Relaxed structures: P-3m1 Mg3Sb2(0001) on F-43m GaAs(110)

5 cells of Mg3Sb2(0001) on 4 of GaAs(110), with [1-100] along [1-10]; the film is strained by +1.2% and −0.9% in the plane and +0.0% along its normal. The learned potential PET-MAD placed the film on the substrate, for up to three pairs of terminations. DFT then relaxed up to 6 Å on each side of the interface, with the rest of the substrate held and the rest of the film rigid, and the same atoms of each slab alone.

The interface (48 As, 48 Ga, 60 Mg and 40 Sb atoms), relaxed in r2SCAN+rVV10:
196
Lattice="-7.9899 0 0 -3.9949 -11.2994 0 0 0 64" pbc="T T F"
As -7.998 -10.071 6.505
As -4.003 -10.071 6.505
As -7.998 -4.421 6.505
As -4.003 -4.421 6.505
Ga -9.995 -8.879 7.175
Ga -6 -8.879 7.175
Ga -6 -3.229 7.175
Ga -2.005 -3.229 7.175
Ga -7.991 -11.285 8.659
Ga -3.996 -11.285 8.659
Ga -7.991 -5.635 8.659
Ga -3.996 -5.635 8.659
As -9.99 -7.053 8.759
As -5.995 -7.053 8.759
As -5.995 -1.403 8.759
As -2 -1.403 8.759
As -7.991 -9.912 10.725
As -3.996 -9.912 10.725
As -7.991 -4.263 10.725
As -3.996 -4.263 10.725
Ga -9.988 -8.489 10.756
Ga -5.992 -8.489 10.756
Ga -5.992 -2.839 10.756
Ga -1.998 -2.839 10.756
As -9.987 -7.062 12.738
As -5.992 -7.062 12.738
Ga -7.99 -5.65 12.738
Ga -3.995 -5.65 12.738
As -5.992 -1.412 12.738
As -1.998 -1.412 12.738
Ga -3.995 0 12.738
Ga 0 0 12.738
As -7.99 -9.887 14.736
As -3.995 -9.887 14.736
Ga -9.987 -8.475 14.736
Ga -5.992 -8.475 14.736
As -7.99 -4.237 14.736
As -3.995 -4.237 14.736
Ga -5.992 -2.825 14.736
Ga -1.998 -2.825 14.736
As -9.987 -7.062 16.733
As -5.992 -7.062 16.733
Ga -7.99 -5.65 16.733
Ga -3.995 -5.65 16.733
As -5.992 -1.412 16.733
As -1.998 -1.412 16.733
Ga -3.995 0 16.733
Ga 0 0 16.733
As -7.99 -9.887 18.73
As -3.995 -9.887 18.73
Ga -9.987 -8.475 18.73
Ga -5.992 -8.475 18.73
As -7.99 -4.237 18.73
As -3.995 -4.237 18.73
Ga -5.992 -2.825 18.73
Ga -1.998 -2.825 18.73
As -9.987 -7.062 20.728
As -5.992 -7.062 20.728
Ga -7.99 -5.65 20.728
Ga -3.995 -5.65 20.728
As -5.992 -1.412 20.728
As -1.998 -1.412 20.728
Ga -3.995 0 20.728
Ga 0 0 20.728
As -7.99 -9.887 22.725
As -3.995 -9.887 22.725
Ga -9.987 -8.475 22.725
Ga -5.992 -8.475 22.725
As -7.99 -4.237 22.725
As -3.995 -4.237 22.725
Ga -5.992 -2.825 22.725
Ga -1.998 -2.825 22.725
Ga -7.982 -11.285 24.749
As -9.985 -7.077 24.718
As -6.005 -7.046 24.692
Ga -3.992 -5.681 24.678
As -5.995 -1.391 24.706
As -1.992 -1.401 24.695
Ga -3.998 -11.279 24.762
Ga -8.003 -5.631 24.759
As -4.006 -4.196 26.623
Ga -9.992 -8.512 26.697
Ga -5.968 -8.47 26.652
Ga -6.006 -2.794 26.692
Ga -1.994 -2.804 26.68
As -7.968 -9.871 26.773
As -4.008 -9.908 26.825
As -7.984 -4.22 26.782
Ga -3.962 -5.903 28.276
As -9.965 -7.134 28.698
As -5.984 -1.497 28.712
As -2.093 -1.526 28.697
As -5.993 -7.154 28.757
Ga -8.012 -5.672 28.789
Ga -8.041 -0.227 28.773
Ga -4.032 0.001 28.786
Mg -5.491 -9.165 30.548
Mg -1.556 -2.793 30.898
Mg -5.428 -5.58 31.023
Mg -9.598 -7.728 31.18
Sb -8.07 -10.069 31.328
Mg -5.671 -1.171 31.25
Sb -8.169 -5.176 31.541
Sb -0.288 -0.319 31.683
Sb -4.121 -3.314 31.972
Sb -4.107 -7.615 32.369
Mg -2.864 -0.717 33.233
Mg -10.897 -9.97 33.609
Mg -2.819 -5.326 33.552
Mg -6.636 -3.453 33.615
Mg -6.601 -7.83 33.803
Sb -9.348 -7.807 35.134
Sb -5.428 -1.008 35.12
Sb -1.385 -3.263 35.151
Sb -5.449 -10.098 35.255
Sb -5.438 -5.537 35.304
Mg -8.061 -10.057 36.198
Mg -4.066 -7.797 36.198
Mg -8.061 -5.537 36.198
Mg -4.066 -3.277 36.198
Mg -8.061 -1.017 36.198
Mg -5.417 -10.059 38.118
Mg -9.412 -7.799 38.118
Mg -5.417 -5.539 38.118
Mg -1.422 -3.279 38.118
Mg -5.417 -1.019 38.118
Sb -8.059 -10.058 39.12
Sb -4.065 -7.798 39.12
Sb -8.059 -5.538 39.12
Sb -4.065 -3.278 39.12
Sb -8.059 -1.018 39.12
Mg -10.735 -10.057 40.759
Mg -6.74 -7.798 40.759
Mg -2.745 -5.538 40.759
Mg -6.74 -3.278 40.759
Mg -2.745 -1.018 40.759
Sb -5.419 -10.058 42.398
Sb -9.414 -7.798 42.398
Sb -5.419 -5.538 42.398
Sb -1.424 -3.278 42.398
Sb -5.419 -1.018 42.398
Mg -8.061 -10.057 43.401
Mg -4.066 -7.797 43.401
Mg -8.061 -5.537 43.401
Mg -4.066 -3.277 43.401
Mg -8.061 -1.017 43.401
Mg -5.417 -10.059 45.321
Mg -9.412 -7.799 45.321
Mg -5.417 -5.539 45.321
Mg -1.422 -3.279 45.321
Mg -5.417 -1.019 45.321
Sb -8.059 -10.058 46.323
Sb -4.065 -7.798 46.323
Sb -8.059 -5.538 46.323
Sb -4.065 -3.278 46.323
Sb -8.059 -1.018 46.323
Mg -10.735 -10.057 47.962
Mg -6.74 -7.798 47.962
Mg -2.745 -5.538 47.962
Mg -6.74 -3.278 47.962
Mg -2.745 -1.018 47.962
Sb -5.419 -10.058 49.601
Sb -9.414 -7.798 49.601
Sb -5.419 -5.538 49.601
Sb -1.424 -3.278 49.601
Sb -5.419 -1.018 49.601
Mg -8.061 -10.057 50.604
Mg -4.066 -7.797 50.604
Mg -8.061 -5.537 50.604
Mg -4.066 -3.277 50.604
Mg -8.061 -1.017 50.604
Mg -5.417 -10.059 52.524
Mg -9.412 -7.799 52.524
Mg -5.417 -5.539 52.524
Mg -1.422 -3.279 52.524
Mg -5.417 -1.019 52.524
Sb -8.059 -10.059 53.531
Sb -4.065 -7.799 53.531
Sb -8.059 -5.539 53.531
Sb -4.065 -3.279 53.531
Sb -8.059 -1.02 53.531
Mg -10.745 -10.063 55.103
Mg -6.75 -7.803 55.103
Mg -2.755 -5.543 55.103
Mg -6.75 -3.283 55.103
Mg -2.755 -1.023 55.103
Sb -5.501 -10.058 56.841
Sb -9.496 -7.798 56.841
Sb -5.501 -5.538 56.841
Sb -1.506 -3.279 56.841
Sb -5.501 -1.019 56.841
Mg -8.139 -10.057 57.536
Mg -4.144 -7.797 57.536
Mg -8.139 -5.537 57.536
Mg -4.144 -3.277 57.536
Mg -8.139 -1.017 57.536

The strained slab of P-3m1 Mg3Sb2(0001) alone (60 Mg and 40 Sb atoms), relaxed in r2SCAN+rVV10:
100
Lattice="-7.9899 0 0 -3.9949 -11.2994 0 0 0 40.32" pbc="T T F"
Mg -5.327 -10.043 6.941
Mg -5.327 -5.522 6.937
Mg -9.325 -7.783 6.981
Mg -1.336 -3.262 6.972
Mg -5.329 -1.001 6.952
Sb -7.959 -10.045 7.633
Sb -3.977 -7.782 7.637
Sb -7.959 -5.521 7.632
Sb -3.976 -3.264 7.637
Sb -7.964 -0.999 7.635
Mg -10.74 -10.052 9.393
Mg -6.719 -7.785 9.378
Mg -2.749 -5.524 9.395
Mg -6.724 -3.271 9.38
Mg -2.744 -0.999 9.388
Sb -5.423 -10.048 11.016
Sb -9.418 -7.789 11.011
Sb -5.423 -5.528 11.017
Sb -1.428 -3.267 11.012
Sb -5.423 -1.008 11.015
Mg -8.064 -10.048 12.014
Mg -4.069 -7.788 12.014
Mg -8.064 -5.528 12.014
Mg -4.069 -3.268 12.014
Mg -8.064 -1.008 12.014
Mg -5.42 -10.05 13.934
Mg -9.415 -7.79 13.934
Mg -5.421 -5.53 13.934
Mg -1.425 -3.271 13.934
Mg -5.421 -1.011 13.934
Sb -8.063 -10.049 14.935
Sb -4.068 -7.789 14.935
Sb -8.063 -5.529 14.935
Sb -4.068 -3.269 14.935
Sb -8.063 -1.009 14.935
Mg -10.738 -10.049 16.575
Mg -6.743 -7.789 16.575
Mg -2.748 -5.529 16.575
Mg -6.743 -3.269 16.575
Mg -2.748 -1.009 16.575
Sb -5.422 -10.049 18.214
Sb -9.417 -7.789 18.214
Sb -5.423 -5.529 18.214
Sb -1.427 -3.269 18.214
Sb -5.423 -1.009 18.214
Mg -8.064 -10.048 19.217
Mg -4.069 -7.788 19.217
Mg -8.064 -5.528 19.217
Mg -4.069 -3.268 19.217
Mg -8.064 -1.008 19.217
Mg -5.42 -10.05 21.137
Mg -9.415 -7.79 21.137
Mg -5.421 -5.53 21.137
Mg -1.425 -3.271 21.137
Mg -5.421 -1.011 21.137
Sb -8.063 -10.049 22.139
Sb -4.068 -7.789 22.139
Sb -8.063 -5.529 22.139
Sb -4.068 -3.269 22.139
Sb -8.063 -1.009 22.139
Mg -10.738 -10.049 23.778
Mg -6.743 -7.789 23.778
Mg -2.748 -5.529 23.778
Mg -6.743 -3.269 23.778
Mg -2.748 -1.009 23.778
Sb -5.422 -10.049 25.417
Sb -9.417 -7.789 25.417
Sb -5.423 -5.529 25.417
Sb -1.427 -3.269 25.417
Sb -5.423 -1.009 25.417
Mg -8.064 -10.048 26.42
Mg -4.069 -7.788 26.42
Mg -8.064 -5.528 26.42
Mg -4.069 -3.268 26.42
Mg -8.064 -1.008 26.42
Mg -5.42 -10.05 28.34
Mg -9.415 -7.79 28.34
Mg -5.421 -5.53 28.34
Mg -1.425 -3.271 28.34
Mg -5.421 -1.011 28.34
Sb -8.063 -10.05 29.346
Sb -4.068 -7.79 29.346
Sb -8.063 -5.531 29.346
Sb -4.068 -3.271 29.346
Sb -8.063 -1.011 29.346
Mg -10.748 -10.054 30.919
Mg -6.754 -7.794 30.919
Mg -2.759 -5.534 30.919
Mg -6.754 -3.274 30.919
Mg -2.759 -1.014 30.919
Sb -5.504 -10.049 32.657
Sb -9.499 -7.79 32.657
Sb -5.504 -5.53 32.657
Sb -1.51 -3.27 32.657
Sb -5.504 -1.01 32.657
Mg -8.142 -10.048 33.352
Mg -4.147 -7.788 33.352
Mg -8.142 -5.528 33.352
Mg -4.147 -3.268 33.352
Mg -8.142 -1.008 33.352
